Relaxed structures from a DFT study of Cl substituting for Al at the coincidence interface of RuAl(110) with N-terminated TiN(111)

They can include metastable forms and reference structures, such as a clean host or a free molecule. Learned potentials proposed many of the starting structures, and made any amorphous part.

A periodic cell (Al77ClN84Ru78Ti63), relaxed in r2SCAN with the first 68 atoms held:
303
Lattice="-2.9827 8.4365 0 -17.8964 -4.2182 0 0.0428 -0.6317 20.9972" pbc="T T T"
Ti -6.276 -0.769 17.341
Ti -1.321 0.802 17.264
Ti -15.205 1.019 17.34
Ti -4.257 1.421 17.283
Ti -18.213 1.636 17.342
Ti -11.225 5.445 17.327
Ti -3.301 6.458 17.33
Ti -16.229 -4.036 17.393
Ti -11.24 -2.417 17.398
Ti -17.233 -1.185 17.447
Ti -9.238 -0.168 17.371
Ti -12.188 0.432 17.402
Ti -7.21 2.055 17.411
Ti -16.2 3.789 17.416
Ti -5.223 4.242 17.444
Ti -8.235 4.855 17.353
Ti -6.272 7.06 17.384
Ti -14.247 -1.791 17.511
Ti -10.185 2.658 17.452
Ti -13.209 3.204 17.458
Ti -2.273 3.633 17.485
N -17.883 -4.485 18.329
N -19.894 1.172 18.316
N -3.921 3.05 18.325
N -17.866 3.3 18.32
N -6.909 3.782 18.322
N -18.877 -1.853 18.401
N -2.942 0.342 18.428
N -14.887 2.618 18.404
N -9.933 4.431 18.433
N -4.916 5.973 18.383
N -15.898 -2.361 18.492
N -10.828 -0.698 18.526
N -16.986 0.495 18.493
N -5.899 0.877 18.505
N -8.864 1.602 18.53
N -11.845 2.06 18.506
N -12.892 4.904 18.521
N -12.853 -2.908 18.565
N -7.933 -1.406 18.616
N -13.88 -0.031 18.613
N -7.905 6.545 18.618
Ru -12.301 -0.96 19.931
Ru -15.267 -0.964 19.99
Ru -9.402 -0.799 20.03
Ru -6.415 -0.804 19.986
Al -1.974 1.276 20.005
Ru -18.279 -0.886 20.083
Ru -3.489 -0.833 20.1
Al -13.861 1.266 20.127
Ru -9.4 3.31 20.069
Ru -12.399 3.364 20.076
Al -10.833 5.459 20.068
Al -16.813 -3.007 20.161
Al -10.811 -3.02 20.215
Al -19.839 1.221 20.199
Al -16.813 1.253 20.227
Al -10.934 1.277 20.153
Al -7.927 1.266 20.227
Al -4.974 1.277 20.187
Ru -18.278 3.332 20.22
Ru -3.528 3.348 20.229
Ru -15.349 3.351 20.187
Ru -6.46 3.392 20.171
Al -7.901 5.463 20.235
Al -4.966 5.511 20.235
Ru -3.383 7.598 20.181
Al -13.825 -3.034 20.267
Ru -18.406 -2.371 1.166
Ru -15.406 -2.376 1.218
Ru -12.378 -2.343 1.227
Al -16.862 -0.267 1.236
Al -13.907 -0.271 1.245
Ru -15.357 1.825 1.178
Ru -12.409 1.825 1.157
Ru -9.445 1.827 1.206
Ru -18.367 1.853 1.202
Ru -6.458 1.855 1.216
Ru -3.454 1.886 1.177
Al -13.859 3.964 1.243
Al -10.915 3.958 1.205
Ru -12.381 6.104 1.183
Ru -9.458 6.089 1.155
Ru -6.479 6.088 1.244
Ru -3.475 6.07 1.207
Al -10.926 -0.253 1.262
Al -7.91 -0.248 1.274
Al -4.962 -0.237 1.272
Al -2.024 -0.248 1.263
Al -19.897 3.956 1.313
Al -16.857 3.961 1.317
Al -7.975 3.965 1.276
Al -4.996 3.976 1.337
Al -1.926 3.972 1.264
Al -16.902 -2.391 3.324
Al -13.895 -2.386 3.338
Al -10.889 -2.374 3.331
Ru -18.35 -0.264 3.336
Ru -15.392 -0.276 3.34
Ru -12.406 -0.267 3.341
Ru -6.445 -0.258 3.349
Al -19.86 1.839 3.337
Al -16.862 1.844 3.316
Al -13.896 1.839 3.321
Al -10.927 1.842 3.324
Al -7.931 1.847 3.337
Al -1.976 1.842 3.322
Al -4.94 1.852 3.336
Ru -12.395 3.949 3.316
Ru -15.363 3.954 3.346
Ru -9.442 3.955 3.331
Al -10.91 6.065 3.325
Al -7.96 6.067 3.334
Al -4.966 6.064 3.331
Ru -9.419 -0.263 3.355
Ru -3.473 -0.252 3.357
Ru -18.363 3.931 3.371
Ru -6.462 3.951 3.375
Ru -3.466 3.957 3.351
Ru -3.485 8.156 3.364
Ru -15.378 -2.377 5.436
Ru -12.378 -2.382 5.441
Ru -9.415 -2.383 5.44
Ru -15.405 1.834 5.444
Ru -12.415 1.843 5.426
Ru -9.407 1.848 5.42
Al -1.969 3.833 5.356
Al -19.862 4.008 5.431
Ru -9.43 6.057 5.445
Ru -6.432 6.058 5.438
Ru -18.382 -2.382 5.456
Al -16.881 -0.284 5.474
Al -13.894 -0.27 5.458
Al -10.911 -0.263 5.454
Al -7.907 -0.265 5.467
Al -4.962 -0.28 5.469
Al -1.992 -0.269 5.467
Ru -18.387 1.838 5.527
Ru -6.426 1.844 5.463
Ru -3.477 1.832 5.489
Al -13.883 3.94 5.462
Al -10.928 3.945 5.459
Al -4.938 3.946 5.471
Al -16.846 3.951 5.466
Al -7.936 3.956 5.462
Ru -3.433 6.055 5.507
Cl -19.866 1.519 7.218
Al -16.894 -2.404 7.499
Al -13.863 -2.392 7.493
Al -10.858 -2.376 7.54
Ru -9.395 -0.276 7.549
Al -13.932 1.82 7.522
Al -10.886 1.827 7.452
Al -7.895 1.841 7.518
Al -10.907 6.044 7.526
Al -7.959 6.047 7.517
Ru -15.396 -0.292 7.595
Ru -12.395 -0.272 7.589
Ru -6.413 -0.287 7.644
Ru -3.498 -0.293 7.619
Ru -0.51 -0.293 7.575
Al -4.961 1.838 7.59
Al -1.981 1.809 7.565
Al -16.815 1.852 7.597
Ru -18.332 3.948 7.583
Ru -12.415 3.921 7.615
Ru -9.414 3.948 7.579
Ru -15.336 3.959 7.623
Ru -6.409 3.967 7.594
Al -5.009 6.072 7.571
Ru -18.415 -0.232 7.681
Ru -3.426 3.999 7.684
Al -19.854 3.912 9.525
Ru -18.327 -2.475 9.628
Ru -15.415 -2.409 9.596
Ru -12.446 -2.416 9.626
Al -16.866 -0.359 9.575
Al -13.881 -0.268 9.599
Al -10.865 -0.323 9.564
Al -7.931 -0.279 9.557
Al -2.044 -0.252 9.594
Ru -12.308 1.841 9.566
Ru -9.367 1.791 9.62
Al -10.855 3.905 9.613
Al -7.91 3.91 9.561
Al -16.886 3.956 9.624
Ru -9.362 -2.418 9.689
Al -5 -0.277 9.735
Ru -3.431 1.813 9.706
Ru -15.396 1.853 9.723
Ru -6.43 1.867 9.722
Al -4.903 3.894 9.655
Al -1.916 3.826 9.83
Al -13.847 3.919 9.789
Ru -9.424 5.991 9.81
Ru -6.446 5.968 9.782
Ru -3.555 6.1 9.905
Ru -18.266 1.819 9.997
N -7.938 -1.343 11.181
N -0.016 -0.251 11.195
N -1.995 5.268 11.194
N -7.913 6.616 11.183
N -2.963 0.304 11.274
N -16.802 0.524 11.261
N -3.998 3.139 11.293
N -17.854 3.405 11.321
N -6.976 3.608 11.263
N -9.946 4.331 11.297
N -5.021 5.927 11.279
N -18.875 -1.577 11.355
N -10.933 -0.76 11.42
N -5.914 0.775 11.373
N -14.871 2.858 11.405
N -12.901 4.869 11.371
N -12.883 -2.943 11.482
N -15.891 -2.278 11.478
N -13.863 -0.172 11.483
N -8.937 1.429 11.477
N -11.926 2.165 11.471
Ti -10.624 0.972 12.349
Ti -13.581 1.591 12.303
Ti -2.654 2.002 12.348
Ti -16.544 2.206 12.306
Ti -5.663 2.547 12.35
Ti -19.523 2.801 12.29
Ti -14.54 -3.382 12.41
Ti -17.564 -2.768 12.383
Ti -9.574 -1.847 12.411
Ti -7.611 0.352 12.44
Ti -8.633 3.154 12.383
Ti -3.667 4.778 12.42
Ti -6.61 5.379 12.437
Ti -4.612 7.638 12.407
Ti -12.551 -1.231 12.469
Ti -15.546 -0.624 12.467
Ti -4.623 -0.236 12.474
Ti -18.563 -0.021 12.495
Ti -11.588 3.791 12.517
Ti -14.529 4.423 12.529
Ti -9.572 5.976 12.458
N -1.321 0.862 13.639
N -18.2 1.685 13.624
N -5.282 4.236 13.639
N -3.295 6.471 13.606
N -6.28 7.042 13.645
N -16.237 -3.992 13.669
N -14.224 -1.784 13.742
N -17.211 -1.154 13.694
N -6.282 -0.793 13.687
N -9.251 -0.186 13.717
N -12.227 0.437 13.741
N -15.215 1.065 13.694
N -4.291 1.445 13.66
N -7.264 2.025 13.681
N -10.24 2.63 13.716
N -13.217 3.235 13.744
N -2.309 3.668 13.652
N -16.208 3.852 13.738
N -8.254 4.838 13.652
N -11.231 5.468 13.694
N -11.221 -2.369 13.752
Ti -17.871 -4.53 14.817
Ti -2.972 0.268 14.842
Ti -15.897 -2.286 14.932
Ti -18.888 -1.698 14.871
Ti -7.908 -1.322 14.909
Ti -10.863 -0.719 14.931
Ti -13.872 -0.125 14.944
Ti -16.873 0.51 14.9
Ti -5.949 0.881 14.889
Ti -19.875 1.136 14.862
Ti -8.915 1.5 14.926
Ti -11.905 2.099 14.94
Ti -14.868 2.704 14.925
Ti -3.944 3.117 14.861
Ti -17.861 3.306 14.864
Ti -6.931 3.714 14.87
Ti -9.897 4.331 14.908
Ti -4.983 5.939 14.869
Ti -7.94 6.534 14.891
Ti -12.897 -2.89 14.982
Ti -12.877 4.947 14.955
N -1.645 -0.847 16.048
N -14.539 -3.425 16.126
N -17.541 -2.842 16.063
N -4.618 -0.256 16.105
N -18.542 -0.05 16.1
N -7.592 0.373 16.146
N -13.55 1.553 16.148
N -2.635 1.982 16.056
N -16.546 2.174 16.105
N -5.608 2.582 16.082
N -19.534 2.803 16.052
N -8.583 3.186 16.116
N -11.559 3.766 16.14
N -3.625 4.783 16.061
N -6.596 5.399 16.081
N -9.566 6.003 16.112
N -9.568 -1.827 16.156
N -12.557 -1.244 16.192
N -15.551 -0.666 16.166
N -10.565 0.979 16.16
N -14.533 4.367 16.154

A periodic cell (Al77ClN84Ru78Ti63), relaxed in r2SCAN with the first 68 atoms held:
303
Lattice="-2.9827 8.4365 0 -17.8964 -4.2182 0 0.0428 -0.6317 20.9972" pbc="T T T"
Ti -6.276 -0.769 17.341
Ti -1.321 0.802 17.264
Ti -15.205 1.019 17.34
Ti -4.257 1.421 17.283
Ti -18.213 1.636 17.342
Ti -11.225 5.445 17.327
Ti -3.301 6.458 17.33
Ti -16.229 -4.036 17.393
Ti -11.24 -2.417 17.398
Ti -17.233 -1.185 17.447
Ti -9.238 -0.168 17.371
Ti -12.188 0.432 17.402
Ti -7.21 2.055 17.411
Ti -16.2 3.789 17.416
Ti -5.223 4.242 17.444
Ti -8.235 4.855 17.353
Ti -6.272 7.06 17.384
Ti -14.247 -1.791 17.511
Ti -10.185 2.658 17.452
Ti -13.209 3.204 17.458
Ti -2.273 3.633 17.485
N -17.883 -4.485 18.329
N -19.894 1.172 18.316
N -3.921 3.05 18.325
N -17.866 3.3 18.32
N -6.909 3.782 18.322
N -18.877 -1.853 18.401
N -2.942 0.342 18.428
N -14.887 2.618 18.404
N -9.933 4.431 18.433
N -4.916 5.973 18.383
N -15.898 -2.361 18.492
N -10.828 -0.698 18.526
N -16.986 0.495 18.493
N -5.899 0.877 18.505
N -8.864 1.602 18.53
N -11.845 2.06 18.506
N -12.892 4.904 18.521
N -12.853 -2.908 18.565
N -7.933 -1.406 18.616
N -13.88 -0.031 18.613
N -7.905 6.545 18.618
Ru -12.301 -0.96 19.931
Ru -15.267 -0.964 19.99
Ru -9.402 -0.799 20.03
Ru -6.415 -0.804 19.986
Al -1.974 1.276 20.005
Ru -18.279 -0.886 20.083
Ru -3.489 -0.833 20.1
Al -13.861 1.266 20.127
Ru -9.4 3.31 20.069
Ru -12.399 3.364 20.076
Al -10.833 5.459 20.068
Al -16.813 -3.007 20.161
Al -10.811 -3.02 20.215
Al -19.839 1.221 20.199
Al -16.813 1.253 20.227
Al -10.934 1.277 20.153
Al -7.927 1.266 20.227
Al -4.974 1.277 20.187
Ru -18.278 3.332 20.22
Ru -3.528 3.348 20.229
Ru -15.349 3.351 20.187
Ru -6.46 3.392 20.171
Al -7.901 5.463 20.235
Al -4.966 5.511 20.235
Ru -3.383 7.598 20.181
Al -13.825 -3.034 20.267
Ru -18.416 -2.36 1.163
Ru -15.416 -2.363 1.212
Ru -12.384 -2.337 1.222
Al -16.878 -0.258 1.241
Al -13.912 -0.262 1.241
Ru -15.367 1.83 1.177
Ru -12.414 1.83 1.154
Ru -9.448 1.83 1.206
Ru -18.375 1.86 1.203
Ru -6.46 1.861 1.218
Ru -3.459 1.889 1.18
Al -13.865 3.969 1.238
Al -10.919 3.962 1.201
Ru -12.384 6.111 1.179
Ru -9.461 6.093 1.152
Ru -6.48 6.09 1.245
Ru -3.482 6.077 1.209
Al -10.931 -0.247 1.26
Al -7.914 -0.242 1.275
Al -4.968 -0.234 1.27
Al -2.03 -0.244 1.257
Al -19.908 3.966 1.3
Al -16.867 3.968 1.31
Al -7.976 3.968 1.27
Al -4.991 3.981 1.345
Al -1.938 3.98 1.262
Al -16.925 -2.364 3.317
Al -13.912 -2.362 3.321
Al -10.898 -2.364 3.322
Ru -18.387 -0.253 3.346
Ru -15.412 -0.253 3.332
Ru -12.418 -0.252 3.335
Al -10.936 1.85 3.325
Al -19.88 1.862 3.335
Al -16.889 1.859 3.319
Al -13.903 1.85 3.317
Al -7.939 1.854 3.342
Al -4.948 1.864 3.337
Al -1.995 1.86 3.326
Ru -15.381 3.964 3.332
Ru -12.405 3.959 3.303
Ru -9.444 3.96 3.319
Al -10.913 6.073 3.316
Al -7.97 6.073 3.328
Al -4.967 6.073 3.343
Ru -9.426 -0.255 3.354
Ru -6.448 -0.249 3.35
Ru -3.481 -0.246 3.354
Ru -18.394 3.968 3.351
Ru -6.468 3.962 3.375
Ru -3.46 3.965 3.367
Ru -3.497 8.189 3.353
Ru -18.412 -2.364 5.444
Ru -15.415 -2.363 5.412
Ru -12.416 -2.371 5.407
Ru -9.418 -2.374 5.423
Al -13.919 -0.252 5.445
Al -10.932 -0.247 5.442
Ru -18.394 1.848 5.448
Ru -9.422 1.85 5.428
Ru -15.418 1.864 5.438
Ru -12.427 1.869 5.43
Al -19.888 3.965 5.449
Al -16.895 3.965 5.424
Al -13.898 3.964 5.428
Al -10.919 3.958 5.42
Ru -9.437 6.075 5.442
Ru -6.463 6.073 5.44
Al -16.91 -0.255 5.464
Al -7.921 -0.253 5.469
Al -4.969 -0.253 5.472
Al -2.01 -0.255 5.462
Ru -6.437 1.857 5.465
Ru -3.484 1.86 5.479
Al -7.955 3.961 5.455
Al -4.953 3.967 5.471
Al -1.99 3.963 5.478
Ru -3.476 6.073 5.452
Al -13.904 -2.366 7.448
Al -10.902 -2.274 7.423
Al -16.924 -2.378 7.479
Al -16.927 1.84 7.541
Al -13.967 1.773 7.505
Al -10.911 1.831 7.466
Al -19.877 1.862 7.548
Al -7.905 1.855 7.518
Al -10.918 6.066 7.517
Al -7.979 6.058 7.523
Al -4.96 6.067 7.535
Ru -15.433 -0.275 7.581
Ru -12.427 -0.256 7.581
Ru -9.417 -0.269 7.57
Ru -6.428 -0.273 7.643
Ru -3.505 -0.291 7.615
Ru -0.522 -0.282 7.564
Ru -18.427 -0.242 7.619
Al -2.024 1.845 7.556
Al -4.967 1.858 7.591
Ru -15.371 3.926 7.614
Ru -12.431 3.925 7.6
Ru -18.362 3.957 7.551
Ru -9.445 3.955 7.567
Ru -6.443 3.99 7.586
Ru -3.476 3.988 7.641
Cl -13.89 4.241 9.305
Ru -12.501 -2.429 9.547
Al -19.911 4.006 9.515
Ru -18.387 -2.391 9.615
Ru -15.448 -2.36 9.567
Al -16.935 -0.29 9.579
Al -10.926 -0.297 9.594
Al -7.941 -0.27 9.558
Al -13.911 -0.24 9.614
Al -2.052 -0.227 9.579
Ru -9.366 1.792 9.621
Ru -12.333 1.863 9.574
Al -10.802 3.881 9.633
Al -7.916 3.922 9.56
Al -4.913 3.914 9.639
Al -16.988 3.953 9.64
Ru -9.361 -2.483 9.744
Al -5.011 -0.267 9.725
Ru -15.557 1.826 9.728
Ru -3.447 1.826 9.723
Ru -6.44 1.88 9.723
Al -1.985 3.914 9.678
Ru -18.502 1.924 9.792
Ru -9.438 6 9.818
Ru -6.446 5.987 9.766
Ru -3.551 6.148 9.862
N -7.953 -1.342 11.16
N -0.009 -0.312 11.223
N -1.968 5.236 11.182
N -7.913 6.614 11.177
N -2.949 0.297 11.275
N -16.748 0.487 11.314
N -3.995 3.143 11.289
N -17.86 3.331 11.314
N -6.974 3.608 11.262
N -9.922 4.337 11.313
N -5.017 5.907 11.27
N -18.853 -1.625 11.387
N -5.912 0.773 11.366
N -12.858 -2.967 11.457
N -15.868 -2.306 11.471
N -10.903 -0.725 11.457
N -13.85 -0.167 11.498
N -8.937 1.437 11.484
N -11.916 2.173 11.467
N -14.901 2.745 11.454
N -12.817 4.947 11.519
Ti -13.582 1.595 12.324
Ti -2.633 1.999 12.338
Ti -5.652 2.55 12.343
Ti -19.505 2.785 12.291
Ti -14.527 -3.413 12.396
Ti -17.534 -2.797 12.379
Ti -12.531 -1.255 12.43
Ti -7.604 0.367 12.442
Ti -10.627 0.998 12.369
Ti -16.519 2.162 12.374
Ti -8.619 3.155 12.395
Ti -3.649 4.773 12.393
Ti -6.596 5.376 12.43
Ti -4.603 7.625 12.398
Ti -9.571 -1.812 12.454
Ti -15.522 -0.645 12.462
Ti -4.616 -0.237 12.467
Ti -18.538 -0.03 12.456
Ti -11.589 3.817 12.512
Ti -14.51 4.394 12.466
Ti -9.558 5.979 12.47
N -1.312 0.847 13.638
N -18.203 1.658 13.646
N -2.295 3.659 13.648
N -5.276 4.231 13.637
N -3.289 6.455 13.606
N -6.274 7.038 13.642
N -16.221 -4.012 13.665
N -14.203 -1.808 13.744
N -17.197 -1.178 13.695
N -6.275 -0.789 13.687
N -9.236 -0.171 13.742
N -15.205 1.035 13.721
N -4.283 1.444 13.655
N -7.256 2.027 13.683
N -10.23 2.633 13.73
N -13.211 3.231 13.747
N -16.202 3.839 13.729
N -8.246 4.84 13.657
N -11.205 5.473 13.724
N -11.22 -2.378 13.75
N -12.221 0.427 13.751
Ti -17.865 -4.543 14.817
Ti -2.968 0.263 14.841
Ti -15.882 -2.31 14.936
Ti -18.879 -1.712 14.867
Ti -7.894 -1.316 14.923
Ti -10.862 -0.717 14.943
Ti -13.864 -0.135 14.944
Ti -16.87 0.488 14.909
Ti -5.943 0.882 14.887
Ti -19.867 1.12 14.862
Ti -8.905 1.497 14.943
Ti -14.863 2.701 14.93
Ti -3.94 3.112 14.857
Ti -17.86 3.291 14.868
Ti -6.925 3.711 14.87
Ti -9.885 4.327 14.919
Ti -4.978 5.932 14.866
Ti -7.933 6.534 14.89
Ti -12.886 -2.907 14.966
Ti -11.895 2.097 14.95
Ti -12.876 4.943 14.958
N -1.642 -0.851 16.047
N -14.532 -3.434 16.125
N -17.536 -2.85 16.062
N -4.613 -0.256 16.105
N -18.539 -0.059 16.101
N -13.546 1.546 16.149
N -2.632 1.98 16.052
N -16.543 2.165 16.107
N -5.602 2.582 16.082
N -19.532 2.794 16.054
N -8.577 3.188 16.122
N -11.556 3.766 16.143
N -3.621 4.778 16.058
N -6.591 5.397 16.081
N -9.561 6.002 16.115
N -9.565 -1.829 16.158
N -12.553 -1.252 16.19
N -15.545 -0.677 16.167
N -7.585 0.374 16.152
N -10.562 0.98 16.165
N -14.529 4.362 16.157

A periodic cell (Al77ClN84Ru78Ti63), relaxed in r2SCAN with the first 68 atoms held:
303
Lattice="-2.9827 8.4365 0 -17.8964 -4.2182 0 0.0428 -0.6317 20.9972" pbc="T T T"
Ti -6.276 -0.769 17.341
Ti -1.321 0.802 17.264
Ti -15.205 1.019 17.34
Ti -4.257 1.421 17.283
Ti -18.213 1.636 17.342
Ti -11.225 5.445 17.327
Ti -3.301 6.458 17.33
Ti -16.229 -4.036 17.393
Ti -11.24 -2.417 17.398
Ti -17.233 -1.185 17.447
Ti -9.238 -0.168 17.371
Ti -12.188 0.432 17.402
Ti -7.21 2.055 17.411
Ti -16.2 3.789 17.416
Ti -5.223 4.242 17.444
Ti -8.235 4.855 17.353
Ti -6.272 7.06 17.384
Ti -14.247 -1.791 17.511
Ti -10.185 2.658 17.452
Ti -13.209 3.204 17.458
Ti -2.273 3.633 17.485
N -17.883 -4.485 18.329
N -19.894 1.172 18.316
N -3.921 3.05 18.325
N -17.866 3.3 18.32
N -6.909 3.782 18.322
N -18.877 -1.853 18.401
N -2.942 0.342 18.428
N -14.887 2.618 18.404
N -9.933 4.431 18.433
N -4.916 5.973 18.383
N -15.898 -2.361 18.492
N -10.828 -0.698 18.526
N -16.986 0.495 18.493
N -5.899 0.877 18.505
N -8.864 1.602 18.53
N -11.845 2.06 18.506
N -12.892 4.904 18.521
N -12.853 -2.908 18.565
N -7.933 -1.406 18.616
N -13.88 -0.031 18.613
N -7.905 6.545 18.618
Ru -12.301 -0.96 19.931
Ru -15.267 -0.964 19.99
Ru -9.402 -0.799 20.03
Ru -6.415 -0.804 19.986
Al -1.974 1.276 20.005
Ru -18.279 -0.886 20.083
Ru -3.489 -0.833 20.1
Al -13.861 1.266 20.127
Ru -9.4 3.31 20.069
Ru -12.399 3.364 20.076
Al -10.833 5.459 20.068
Al -16.813 -3.007 20.161
Al -10.811 -3.02 20.215
Al -19.839 1.221 20.199
Al -16.813 1.253 20.227
Al -10.934 1.277 20.153
Al -7.927 1.266 20.227
Al -4.974 1.277 20.187
Ru -18.278 3.332 20.22
Ru -3.528 3.348 20.229
Ru -15.349 3.351 20.187
Ru -6.46 3.392 20.171
Al -7.901 5.463 20.235
Al -4.966 5.511 20.235
Ru -3.383 7.598 20.181
Al -13.825 -3.034 20.267
Ru -18.407 -2.358 1.161
Ru -15.405 -2.359 1.214
Ru -12.378 -2.335 1.228
Al -16.869 -0.254 1.241
Al -13.902 -0.259 1.242
Ru -15.359 1.833 1.179
Ru -12.409 1.834 1.157
Ru -9.445 1.834 1.208
Ru -18.367 1.865 1.202
Ru -6.458 1.863 1.215
Ru -3.454 1.893 1.175
Al -13.861 3.972 1.245
Al -10.917 3.966 1.206
Ru -12.382 6.111 1.185
Ru -9.459 6.096 1.154
Ru -6.476 6.093 1.245
Ru -3.477 6.079 1.208
Al -10.925 -0.245 1.264
Al -7.912 -0.24 1.276
Al -4.964 -0.231 1.269
Al -2.024 -0.24 1.254
Al -19.897 3.968 1.303
Al -16.854 3.971 1.313
Al -7.977 3.972 1.275
Al -4.988 3.985 1.346
Al -1.929 3.984 1.265
Al -16.898 -2.359 3.312
Al -13.889 -2.358 3.34
Al -10.892 -2.357 3.336
Ru -18.365 -0.248 3.342
Ru -15.388 -0.249 3.332
Ru -12.405 -0.248 3.343
Ru -6.445 -0.244 3.348
Ru -3.472 -0.236 3.347
Al -19.862 1.866 3.334
Al -16.871 1.863 3.319
Al -13.891 1.859 3.317
Al -10.926 1.858 3.327
Al -7.931 1.863 3.34
Al -4.947 1.873 3.327
Al -1.981 1.869 3.317
Ru -12.398 3.965 3.321
Ru -9.445 3.969 3.331
Al -10.913 6.079 3.326
Al -7.963 6.081 3.33
Al -4.956 6.079 3.348
Ru -3.482 8.196 3.345
Ru -9.418 -0.249 3.361
Ru -18.365 3.976 3.356
Ru -15.367 3.971 3.352
Ru -6.465 3.973 3.374
Ru -3.451 3.973 3.364
Ru -18.375 -2.358 5.424
Ru -15.384 -2.357 5.427
Ru -12.385 -2.359 5.446
Ru -9.416 -2.361 5.445
Al -1.99 -0.24 5.445
Ru -18.356 1.866 5.447
Ru -15.387 1.868 5.441
Ru -12.417 1.865 5.431
Ru -9.408 1.867 5.426
Al -19.848 3.977 5.426
Ru -9.433 6.076 5.447
Ru -6.459 6.102 5.445
Al -16.878 -0.245 5.458
Al -13.896 -0.25 5.455
Al -10.912 -0.243 5.458
Al -7.903 -0.244 5.474
Al -4.968 -0.244 5.461
Ru -6.428 1.868 5.464
Ru -3.479 1.861 5.458
Al -16.857 3.977 5.474
Al -13.885 3.971 5.473
Al -10.928 3.965 5.465
Al -7.94 3.977 5.457
Al -4.942 3.985 5.459
Al -1.969 3.985 5.453
Ru -3.447 6.098 5.455
Al -1.98 1.97 7.428
Al -16.904 -2.353 7.47
Al -13.875 -2.353 7.499
Al -10.867 -2.358 7.546
Al -19.834 1.851 7.539
Al -16.887 1.884 7.546
Al -13.941 1.857 7.531
Al -10.884 1.85 7.46
Al -7.892 1.852 7.528
Al -4.946 5.997 7.496
Al -10.907 6.066 7.528
Al -7.963 6.06 7.518
Ru -9.39 -0.258 7.555
Ru -6.388 -0.268 7.648
Ru -0.501 -0.317 7.589
Ru -18.384 -0.207 7.6
Ru -15.396 -0.241 7.583
Ru -12.396 -0.243 7.59
Al -4.951 1.862 7.579
Ru -12.419 3.945 7.621
Ru -18.377 3.972 7.578
Ru -15.364 3.981 7.631
Ru -9.41 3.967 7.592
Ru -6.428 3.978 7.583
Ru -3.45 3.973 7.629
Ru -3.461 -0.308 7.669
Cl -1.938 0.041 9.255
Ru -18.402 -2.389 9.564
Ru -12.456 -2.383 9.624
Ru -15.47 -2.334 9.571
Al -16.912 -0.267 9.564
Al -10.863 -0.295 9.562
Al -7.932 -0.252 9.565
Al -13.897 -0.234 9.596
Ru -9.36 1.818 9.628
Ru -12.313 1.857 9.569
Al -10.862 3.92 9.614
Al -4.892 3.922 9.635
Al -19.847 3.993 9.588
Al -16.919 4.005 9.635
Al -7.871 3.96 9.585
Ru -9.361 -2.397 9.7
Ru -3.415 1.768 9.748
Ru -15.45 1.877 9.711
Ru -6.405 1.895 9.717
Al -1.963 3.936 9.668
Ru -6.439 6.014 9.739
Al -5.059 -0.266 9.8
Ru -18.435 1.929 9.82
Al -13.865 3.935 9.787
Ru -9.437 6.006 9.812
Ru -3.489 6.06 9.832
N -7.947 -1.34 11.182
N -1.952 5.245 11.196
N -4.998 5.926 11.21
N -7.917 6.614 11.179
N -17.849 -4.544 11.272
N -16.761 0.503 11.295
N -4.006 3.129 11.266
N -17.838 3.35 11.309
N -6.987 3.571 11.288
N -9.95 4.327 11.296
N -18.83 -1.619 11.381
N -10.936 -0.769 11.41
N -3.098 0.369 11.432
N -5.95 0.778 11.393
N -14.865 2.841 11.397
N -12.905 4.864 11.368
N -12.876 -2.965 11.472
N -15.873 -2.311 11.479
N -13.85 -0.183 11.481
N -8.94 1.423 11.483
N -11.927 2.157 11.473
Ti -10.627 0.964 12.35
Ti -13.575 1.574 12.313
Ti -2.639 2.006 12.35
Ti -19.49 2.783 12.309
Ti -4.626 7.66 12.312
Ti -14.53 -3.408 12.406
Ti -17.542 -2.802 12.374
Ti -9.578 -1.855 12.414
Ti -16.508 2.175 12.352
Ti -5.671 2.551 12.361
Ti -8.637 3.151 12.388
Ti -3.658 4.782 12.391
Ti -6.612 5.381 12.396
Ti -12.545 -1.251 12.469
Ti -15.529 -0.645 12.453
Ti -4.635 -0.22 12.508
Ti -18.544 -0.028 12.454
Ti -7.626 0.349 12.461
Ti -11.592 3.784 12.516
Ti -14.524 4.405 12.531
Ti -9.581 5.968 12.463
N -1.318 0.842 13.631
N -18.191 1.661 13.64
N -5.284 4.239 13.625
N -8.252 4.839 13.647
N -3.298 6.46 13.599
N -6.274 7.034 13.633
N -16.22 -4.012 13.679
N -14.214 -1.804 13.745
N -17.2 -1.173 13.691
N -6.296 -0.796 13.702
N -9.262 -0.191 13.723
N -12.227 0.428 13.741
N -15.205 1.047 13.697
N -4.308 1.455 13.694
N -7.273 2.021 13.695
N -10.244 2.626 13.719
N -13.216 3.226 13.745
N -2.307 3.669 13.652
N -16.205 3.839 13.737
N -11.234 5.464 13.695
N -11.222 -2.378 13.751
Ti -17.874 -4.544 14.81
Ti -2.973 0.262 14.849
Ti -15.883 -2.306 14.936
Ti -18.88 -1.704 14.868
Ti -7.914 -1.327 14.916
Ti -10.866 -0.723 14.931
Ti -13.878 -0.131 14.939
Ti -16.871 0.495 14.9
Ti -5.967 0.879 14.912
Ti -19.858 1.113 14.874
Ti -8.923 1.498 14.934
Ti -11.906 2.093 14.94
Ti -14.864 2.698 14.93
Ti -3.947 3.118 14.863
Ti -17.856 3.292 14.869
Ti -6.932 3.717 14.865
Ti -9.897 4.328 14.908
Ti -4.984 5.935 14.852
Ti -7.951 6.528 14.894
Ti -12.893 -2.905 14.981
Ti -12.875 4.944 14.954
N -1.644 -0.852 16.043
N -14.535 -3.433 16.129
N -17.54 -2.85 16.058
N -4.619 -0.259 16.108
N -18.541 -0.058 16.103
N -2.632 1.981 16.053
N -16.541 2.165 16.108
N -5.608 2.584 16.084
N -19.533 2.796 16.051
N -8.584 3.186 16.117
N -11.559 3.764 16.141
N -3.624 4.783 16.055
N -6.594 5.399 16.076
N -9.57 5.998 16.115
N -9.574 -1.832 16.159
N -12.558 -1.249 16.191
N -15.547 -0.676 16.169
N -7.598 0.371 16.152
N -10.568 0.977 16.162
N -13.549 1.547 16.15
N -14.53 4.362 16.157
